Relaxed surfaces of YZrSn (I4/mmm)

Miller indices refer to the conventional cell with roughly a = 4.2 Å, c = 16.4 Å. A slab's termination, or an adsorbate's site, needn't be the most stable one. Unless it was free, the lattice is the bulk crystal's, which may come from another functional.

A (001) slab (4 Sn, 4 Y and 4 Zr atoms), relaxed in PBEsol:
12
Lattice="4.2584 0 0 0 4.2584 0 0 0 29.3641" pbc="T T F"
Y 0 0 7.802
Sn 2.129 2.129 8.306
Zr 2.129 0 10.53
Zr 0 2.129 10.53
Sn 2.129 2.129 12.733
Y 0 0 13.474
Y 2.129 2.129 15.89
Sn 0 0 16.631
Zr 2.129 0 18.834
Zr 0 2.129 18.834
Sn 0 0 21.058
Y 2.129 2.129 21.563

A (001) slab with Sn2Zr4 beyond the crystal's formula (8 Sn, 6 Y and 10 Zr atoms), relaxed in PBEsol:
24
Lattice="6.0223 0 0 0 6.0223 0 0 0 29.3641" pbc="T T F"
Y 3.011 3.011 7.777
Zr 0 0 8.21
Sn 3.011 0 8.28
Sn 0 3.011 8.279
Zr 1.501 1.503 10.505
Zr 4.522 1.503 10.505
Zr 1.501 4.519 10.505
Zr 4.522 4.519 10.505
Sn 3.011 0 12.729
Sn 0 3.011 12.736
Y 0 0 13.496
Y 3.011 3.011 13.467
Y 3.011 0 15.868
Y 0 3.011 15.897
Sn 0 0 16.635
Sn 3.011 3.011 16.628
Zr 1.51 1.503 18.859
Zr 4.512 1.503 18.859
Zr 1.51 4.519 18.859
Zr 4.512 4.519 18.859
Sn 0 0 21.084
Sn 3.011 3.011 21.085
Zr 3.011 0 21.154
Y 0 3.011 21.587

A (001) slab with Sn2Zr4 beyond the crystal's formula (4 Sn, 2 Y and 6 Zr atoms), relaxed in PBEsol:
12
Lattice="4.2584 0 0 0 4.2584 0 0 0 29.3641" pbc="T T F"
Zr 0 0 8.224
Sn 2.129 2.129 8.261
Zr 2.129 0 10.493
Zr 0 2.129 10.493
Sn 2.129 2.129 12.743
Y 0 0 13.478
Y 2.129 2.129 15.886
Sn 0 0 16.621
Zr 2.129 0 18.871
Zr 0 2.129 18.871
Sn 0 0 21.103
Zr 2.129 2.129 21.141
